Relaxed surfaces of Ag5Cu3Pt8 (R-3m)

Miller indices refer to the conventional cell with roughly a = 5.5 Å, c = 27.2 Å. A slab's termination, or an adsorbate's site, needn't be the most stable one. Unless it was free, the lattice is the bulk crystal's, which may come from another functional.

A (0001) slab (10 Ag, 6 Cu and 16 Pt atoms), relaxed in r2SCAN+rVV10 with the first 16 atoms held:
32
Lattice="5.5032 0 0 -2.7516 4.7659 0 0 0 30.2374" pbc="T T F"
Pt 2.752 1.589 11.491
Pt 0 1.569 11.56
Pt -1.393 3.982 11.56
Pt 1.393 3.982 11.56
Ag 0 0 13.933
Ag 2.752 0 13.933
Ag -1.376 2.383 13.933
Ag 1.376 2.383 13.933
Pt 1.359 0.784 16.305
Pt 4.145 0.784 16.305
Pt 2.752 3.197 16.305
Pt 0 3.177 16.374
Cu 0 1.589 18.485
Ag 2.752 1.589 18.485
Cu -1.376 3.972 18.485
Cu 1.376 3.972 18.485
Pt 2.752 0.028 7.202
Pt 1.4 2.369 7.202
Pt 4.104 2.369 7.202
Pt 0 0 7.308
Cu 1.385 0.8 9.38
Cu 4.118 0.8 9.38
Ag 0 3.177 9.376
Cu 2.752 3.167 9.38
Pt 0 0 20.591
Pt -1.357 2.394 20.665
Pt 1.357 2.394 20.665
Pt 0 4.744 20.665
Ag 1.373 0.792 23.031
Ag 4.131 0.792 23.031
Ag 2.752 3.181 23.031
Ag 0 3.177 23.09

A (01-12) slab (15 Ag, 9 Cu and 24 Pt atoms), relaxed in r2SCAN+rVV10 with the first 16 atoms held:
48
Lattice="5.5032 0 0 0 9.6432 0 0 0 25.7449" pbc="T T F"
Ag 0 1.681 11.741
Ag 2.752 1.681 11.741
Ag 0 6.503 11.741
Cu 2.752 6.503 11.741
Pt 1.393 8.826 11.7
Pt 4.11 8.826 11.7
Pt 1.393 4.179 11.782
Pt 4.11 4.179 11.782
Pt 2.752 7.972 13.936
Ag 1.376 0.896 13.991
Ag 4.127 0.896 13.991
Pt 2.752 3.404 14.004
Pt 0 3.462 14.045
Cu 1.376 5.717 13.991
Cu 4.127 5.717 13.991
Pt 0 8.031 13.978
Ag 0 3.225 6.983
Ag 2.752 3.226 6.993
Ag 2.752 8.018 7.067
Pt 1.355 0.725 7.291
Pt 4.148 0.725 7.291
Pt 1.361 5.689 7.364
Pt 4.142 5.689 7.364
Cu 0 7.99 7.381
Ag 1.379 2.508 9.412
Ag 4.124 2.508 9.412
Pt 0 4.951 9.54
Cu 1.397 7.287 9.491
Cu 4.106 7.287 9.491
Pt 0 9.546 9.491
Pt 2.752 9.571 9.481
Pt 2.752 5.017 9.58
Pt 1.358 2.615 16.231
Pt 4.145 2.615 16.231
Cu 0 4.957 16.209
Ag 2.752 4.955 16.223
Pt 1.363 7.292 16.18
Pt 4.141 7.292 16.18
Ag 0 0.1 16.347
Ag 2.752 0.093 16.337
Cu 1.345 4.233 18.413
Cu 4.159 4.233 18.413
Pt 0 6.476 18.365
Pt 2.752 6.547 18.423
Pt 0 1.957 18.469
Pt 2.752 1.975 18.454
Ag 1.374 9.033 18.748
Ag 4.129 9.033 18.748
